Relaxed structures: Fm-3m CaSe(100) on P-4m2 AlInP2(100) [zincblende (110)]

4 cells of CaSe(100) on 3 of AlInP2(100), with [011] along [010]; the film is strained by +1.9% and −4.5% in the plane and +0.5% along its normal. The learned potential PET-MAD placed the film on the substrate, for up to three pairs of terminations. DFT then relaxed up to 6 Å on each side of the interface, with the rest of the substrate held and the rest of the film rigid, and the same atoms of each slab alone.

The interface (15 Al, 28 Ca, 15 In, 30 P and 28 Se atoms), relaxed in r2SCAN+rVV10:
116
Lattice="3.9996 0 0 0 17.0639 0 0 0 53.76" pbc="T T F"
P 3.997 1.447 7.441
P 3.997 7.135 7.441
P 3.997 12.823 7.441
Al 1.998 2.474 8.115
Al 1.998 8.162 8.115
Al 1.998 13.85 8.115
In 0.002 0.021 9.565
In 0.002 5.709 9.565
In 0.002 11.397 9.565
P 2 4.163 9.733
P 2 9.851 9.733
P 2 15.539 9.733
P 0.001 1.526 11.652
Al 2.001 2.829 11.71
P 0.001 7.214 11.652
Al 2.001 8.517 11.71
P 0.001 12.902 11.652
Al 2.001 14.204 11.71
In 0 0 13.682
P 2 4.138 13.682
In 0 5.688 13.682
P 2 9.826 13.682
In 0 11.376 13.682
P 2 15.514 13.682
P 0 1.55 15.681
Al 2 2.844 15.681
P 0 7.238 15.681
Al 2 8.532 15.681
P 0 12.925 15.681
Al 2 14.22 15.681
In 0 0 17.681
P 2 4.138 17.681
In 0 5.688 17.681
P 2 9.826 17.681
In 0 11.376 17.681
P 2 15.514 17.681
P 0 1.55 19.681
Al 2 2.844 19.681
P 0 7.238 19.681
Al 2 8.532 19.681
P 0 12.925 19.681
Al 2 14.22 19.681
P 1.999 4.203 21.645
P 1.999 15.544 21.607
P 2 9.772 21.725
In 0 11.342 21.682
In 3.999 17.053 21.657
In 3.999 5.772 21.762
Al 1.998 2.803 23.548
P 3.998 1.532 23.647
P 3.999 13.007 23.6
Al 1.999 14.269 23.582
Al 1.999 8.616 23.845
P 3.999 7.252 23.91
In 3.997 5.253 25.516
In 3.998 11.454 25.544
In 3.998 16.908 25.527
P 1.997 3.806 25.64
P 1.999 15.43 25.579
P 1.998 9.963 25.781
Se 3.997 12.95 28.209
Se 3.997 0.431 28.281
Ca 1.997 15.146 28.346
Ca 1.997 2.628 28.354
Se 3.997 4.782 28.544
Ca 1.997 10.816 28.541
Ca 1.997 6.844 28.687
Se 3.997 8.801 28.707
Se 1.997 15.256 31.338
Ca 3.997 0.345 31.368
Se 1.997 2.463 31.38
Ca 3.997 13.102 31.388
Ca 3.997 4.615 31.478
Ca 3.997 8.868 31.53
Se 1.997 11.024 31.491
Se 1.997 6.721 31.558
Se 3.997 0.335 34.416
Ca 1.997 2.468 34.416
Se 3.997 4.601 34.416
Ca 1.997 6.734 34.416
Se 3.997 8.867 34.416
Ca 1.997 11 34.416
Se 3.997 13.133 34.416
Ca 1.997 15.266 34.416
Ca 3.997 0.335 37.39
Se 1.997 2.468 37.39
Ca 3.997 4.601 37.39
Se 1.997 6.734 37.39
Ca 3.997 8.867 37.39
Se 1.997 11 37.39
Ca 3.997 13.133 37.39
Se 1.997 15.266 37.39
Se 3.997 0.335 40.365
Ca 1.997 2.468 40.365
Se 3.997 4.601 40.365
Ca 1.997 6.734 40.365
Se 3.997 8.867 40.365
Ca 1.997 11 40.365
Se 3.997 13.133 40.365
Ca 1.997 15.266 40.365
Ca 0.002 0.336 43.35
Se 1.998 2.468 43.31
Ca 0.002 4.602 43.35
Se 1.998 6.734 43.31
Ca 0.002 8.868 43.35
Se 1.998 11 43.31
Ca 0.002 13.134 43.35
Se 1.998 15.266 43.31
Ca 1.999 2.467 46.216
Ca 1.999 6.733 46.216
Ca 1.999 10.999 46.216
Ca 1.999 15.265 46.216
Se 3.999 0.334 46.335
Se 3.999 4.6 46.335
Se 3.999 8.866 46.335
Se 3.999 13.132 46.335

The strained slab of Fm-3m CaSe(100) alone (28 Ca and 28 Se atoms), relaxed in r2SCAN+rVV10:
56
Lattice="3.9996 0 0 0 17.0639 0 0 0 32" pbc="T T F"
Se 3.998 0.336 7.059
Se 3.999 4.602 7.058
Se 0 8.869 7.058
Se 0.001 13.136 7.058
Ca 1.999 2.469 7.177
Ca 2 6.736 7.177
Ca 2.001 11.002 7.177
Ca 2 15.267 7.176
Ca 3.997 0.337 10.036
Ca 3.998 4.603 10.035
Ca 3.998 8.868 10.035
Ca 3.998 13.134 10.036
Se 1.997 2.471 10.079
Se 1.997 6.736 10.079
Se 1.998 11.002 10.079
Se 1.997 15.268 10.079
Se 3.999 0.338 13.022
Ca 1.999 2.471 13.022
Se 3.999 4.604 13.022
Ca 1.999 6.737 13.022
Se 3.999 8.87 13.022
Ca 1.999 11.003 13.022
Se 3.999 13.136 13.022
Ca 1.999 15.269 13.022
Ca 3.999 0.338 15.997
Se 1.999 2.471 15.997
Ca 3.999 4.604 15.997
Se 1.999 6.737 15.997
Ca 3.999 8.87 15.997
Se 1.999 11.003 15.997
Ca 3.999 13.136 15.997
Se 1.999 15.269 15.997
Se 3.999 0.338 18.972
Ca 1.999 2.471 18.972
Se 3.999 4.604 18.972
Ca 1.999 6.737 18.972
Se 3.999 8.87 18.972
Ca 1.999 11.003 18.972
Se 3.999 13.136 18.972
Ca 1.999 15.269 18.972
Se 2 2.471 21.917
Se 2 6.737 21.917
Se 2 11.003 21.917
Se 2 15.269 21.917
Ca 0.004 0.34 21.957
Ca 0.004 4.606 21.957
Ca 0.004 8.872 21.957
Ca 0.004 13.138 21.957
Ca 2.001 2.471 24.823
Ca 2.001 6.737 24.823
Ca 2.001 11.003 24.823
Ca 2.001 15.269 24.823
Se 0.001 0.338 24.942
Se 0.001 4.604 24.942
Se 0.001 8.869 24.942
Se 0.001 13.136 24.942

The interface (15 Al, 28 Ca, 15 In, 30 P and 28 Se atoms), relaxed in r2SCAN+rVV10:
116
Lattice="3.9996 0 0 0 17.0639 0 0 0 51.84" pbc="T T F"
P 1.995 3.938 6.529
P 1.995 9.625 6.529
P 1.995 15.313 6.529
In 3.994 5.266 7.112
In 3.994 10.954 7.112
In 3.994 16.642 7.112
Al 2.001 2.82 8.618
Al 2.001 8.508 8.618
Al 2.001 14.196 8.618
P 0 1.528 8.667
P 0 7.216 8.667
P 0 12.904 8.667
P 2.001 4.105 10.66
In 0.002 5.67 10.708
P 2.001 9.793 10.66
In 0.002 11.358 10.708
P 2.001 15.481 10.66
In 0.002 17.046 10.708
P 0 1.55 12.676
Al 2 2.844 12.676
P 0 7.238 12.676
Al 2 8.532 12.676
P 0 12.925 12.676
Al 2 14.22 12.676
In 0 0 14.676
P 2 4.138 14.676
In 0 5.688 14.676
P 2 9.826 14.676
In 0 11.376 14.676
P 2 15.514 14.676
P 0 1.55 16.675
Al 2 2.844 16.675
P 0 7.238 16.675
Al 2 8.532 16.675
P 0 12.925 16.675
Al 2 14.22 16.675
In 0 0 18.675
P 2 4.138 18.675
In 0 5.688 18.675
P 2 9.826 18.675
In 0 11.376 18.675
P 2 15.514 18.675
P 3.998 1.589 20.638
Al 1.999 2.866 20.7
P 3.999 7.217 20.71
Al 1.999 8.538 20.661
P 3.999 12.886 20.692
Al 1.999 14.189 20.664
P 1.998 15.534 22.602
In 3.998 17.031 22.559
In 3.998 5.628 22.708
P 1.998 9.873 22.659
P 1.998 4.09 22.792
In 3.998 11.447 22.797
Al 1.997 8.127 24.187
P 3.996 1.324 24.633
Al 1.997 14.272 24.605
Al 1.996 2.517 24.653
P 3.997 13.027 24.736
P 3.997 7.092 24.852
Se 1.997 15.382 27.01
Se 1.996 2.912 27.203
Ca 3.997 0.514 27.281
Ca 3.996 5.083 27.388
Se 1.996 11.073 27.546
Ca 3.996 13.124 27.497
Ca 3.996 9.043 27.608
Se 1.996 7.025 27.746
Se 3.996 0.532 30.275
Ca 1.996 2.706 30.363
Se 3.996 4.768 30.426
Ca 1.996 11.168 30.445
Se 3.996 13.37 30.432
Ca 1.996 15.453 30.383
Ca 1.996 6.936 30.528
Se 3.996 9.072 30.54
Ca 3.996 0.536 33.399
Se 1.996 2.669 33.399
Ca 3.996 4.802 33.399
Se 1.996 6.935 33.399
Ca 3.996 9.068 33.399
Se 1.996 11.201 33.399
Ca 3.996 13.334 33.399
Se 1.996 15.467 33.399
Se 3.996 0.536 36.374
Ca 1.996 2.669 36.374
Se 3.996 4.802 36.374
Ca 1.996 6.935 36.374
Se 3.996 9.068 36.374
Ca 1.996 11.201 36.374
Se 3.996 13.334 36.374
Ca 1.996 15.467 36.374
Ca 3.996 0.536 39.349
Se 1.996 2.669 39.349
Ca 3.996 4.802 39.349
Se 1.996 6.935 39.349
Ca 3.996 9.068 39.349
Se 1.996 11.201 39.349
Ca 3.996 13.334 39.349
Se 1.996 15.467 39.349
Se 3.996 0.536 42.294
Ca 2 2.671 42.334
Se 3.996 4.802 42.294
Ca 2 6.936 42.334
Se 3.996 9.068 42.294
Ca 2 11.202 42.334
Se 3.996 13.334 42.294
Ca 2 15.468 42.334
Ca 3.998 0.535 45.2
Ca 3.998 4.801 45.2
Ca 3.998 9.067 45.2
Ca 3.998 13.333 45.2
Se 1.997 2.668 45.319
Se 1.997 6.934 45.319
Se 1.997 11.2 45.319
Se 1.997 15.466 45.319
